Relaxed crystal structures

Mn2FeO6 (P42/mnm), relaxed in r2SCAN+U:
{"group": "P4_2/mnm", "cell": {"a": 4.462, "c": 8.577}, "sites": [["Mn", "4e", 0, 0, 0.3359], ["Fe", "2a", 0, 0, 0], ["O", "4f", 0.3129, 0.3129, 0], ["O", "8j", 0.3048, 0.3048, 0.3335]]}

Fe3Sb2O10 (C2), relaxed in r2SCAN+U:
{"group": "C2", "cell": {"a": 4.968, "b": 14.675, "c": 4.451, "beta": 88.8}, "sites": [["Fe", "2a", 0, 0, 0], ["Fe", "2a", 0, 0.803, 0], ["Sb", "2a", 0, 0.1989, 0], ["Sb", "2b", 0, 0.3965, 0.5], ["Fe", "2b", 0, 0.6034, 0.5], ["O", "4c", 0.3309, 0.9978, 0.282], ["O", "4c", 0.8325, 0.1014, 0.2347], ["O", "4c", 0.8334, 0.8953, 0.2279], ["O", "4c", 0.3344, 0.2092, 0.2321], ["O", "4c", 0.3359, 0.7981, 0.2529]]}

MnFe2Sb2O10 (C2), relaxed in r2SCAN+U:
{"group": "C2", "cell": {"a": 4.858, "b": 14.833, "c": 4.445, "beta": 89.68}, "sites": [["Fe", "2a", 0, 0, 0], ["Mn", "2a", 0, 0.8047, 0], ["Sb", "2a", 0, 0.1973, 0], ["Sb", "2b", 0, 0.3986, 0.5], ["Fe", "2b", 0, 0.6048, 0.5], ["O", "4c", 0.3291, 0.9985, 0.2801], ["O", "4c", 0.8313, 0.1019, 0.235], ["O", "4c", 0.832, 0.8957, 0.2289], ["O", "4c", 0.3344, 0.2117, 0.2359], ["O", "4c", 0.3231, 0.7992, 0.2437]]}

Mn2FeO6 (P2), relaxed in r2SCAN+U:
{"group": "P2", "cell": {"a": 4.884, "b": 8.435, "c": 4.357, "beta": 91.03}, "sites": [["Fe", "1b", 0, 0, 0.5], ["Fe", "1c", 0.5, 0.1623, 0], ["Mn", "1a", 0, 0.3306, 0], ["Mn", "1c", 0.5, 0.5043, 0], ["Mn", "1a", 0, 0.6775, 0], ["Mn", "1c", 0.5, 0.8421, 0], ["O", "2e", 0.3537, 0.0076, 0.2355], ["O", "2e", 0.8242, 0.1757, 0.2369], ["O", "2e", 0.3373, 0.3311, 0.2175], ["O", "2e", 0.8383, 0.5029, 0.216], ["O", "2e", 0.337, 0.6731, 0.2176], ["O", "2e", 0.8283, 0.8334, 0.2367]]}

Fe3SbO6 (P1), relaxed in r2SCAN+U:
{"group": "P1", "cell": {"a": 5.186, "b": 5.194, "c": 5.541, "alpha": 90.3, "beta": 116.68, "gamma": 119.64}, "sites": [["Fe", "1a", 0, 0, 0], ["Fe", "1a", 0.0184, 0.5024, 0.5214], ["Fe", "1a", 0.5802, 0.7919, 0.3739], ["Sb", "1a", 0.6033, 0.3029, 0.9018], ["O", "1a", 0.0732, 0.3796, 0.1727], ["O", "1a", 0.1285, 0.2081, 0.7031], ["O", "1a", 0.4718, 0.1002, 0.1734], ["O", "1a", 0.5129, 0.9277, 0.6985], ["O", "1a", 0.7854, 0.5927, 0.7062], ["O", "1a", 0.7962, 0.6986, 0.184]]}

MnFe2O6 (P312), relaxed in r2SCAN+U:
{"group": "P312", "cell": {"a": 4.777, "c": 4.337}, "sites": [["Fe", "1a", 0, 0, 0], ["Fe", "1d", "1/3", "2/3", 0.5], ["Mn", "1f", "2/3", "1/3", 0.5], ["O", "6l", 0.3489, 0.9958, 0.2645]]}

Fe2SbO6 (C2), relaxed in r2SCAN+U:
{"group": "C2", "cell": {"a": 5.121, "b": 8.515, "c": 4.406, "beta": 88.7}, "sites": [["Fe", "2b", 0, 0, 0.5], ["Fe", "2a", 0, 0.3381, 0], ["Sb", "2a", 0, 0.6783, 0], ["O", "4c", 0.3477, 1.0024, 0.2391], ["O", "4c", 0.3313, 0.3401, 0.2492], ["O", "4c", 0.3333, 0.6826, 0.233]]}

MnFeSbO6 (P312), relaxed in r2SCAN+U:
{"group": "P312", "cell": {"a": 4.981, "c": 4.38}, "sites": [["Fe", "1a", 0, 0, 0], ["Mn", "1d", "1/3", "2/3", 0.5], ["Sb", "1f", "2/3", "1/3", 0.5], ["O", "6l", 0.3387, 0.9885, 0.2609]]}

Mn2FeO6 (P3), relaxed in r2SCAN+U:
{"group": "P3", "cell": {"a": 4.77, "c": 8.51}, "sites": [["Fe", "1a", 0, 0, 0], ["Fe", "1b", "1/3", "2/3", 0.261], ["Mn", "1c", "2/3", "1/3", 0.2625], ["Mn", "1a", 0, 0, 0.5118], ["Mn", "1b", "1/3", "2/3", 0.7534], ["Mn", "1c", "2/3", "1/3", 0.7531], ["O", "3d", 0.3532, 0.9957, 0.1426], ["O", "3d", 0.0042, 0.6647, 0.3806], ["O", "3d", 0.3355, 0.0007, 0.6294], ["O", "3d", -0.0003, 0.648, 0.8726]]}
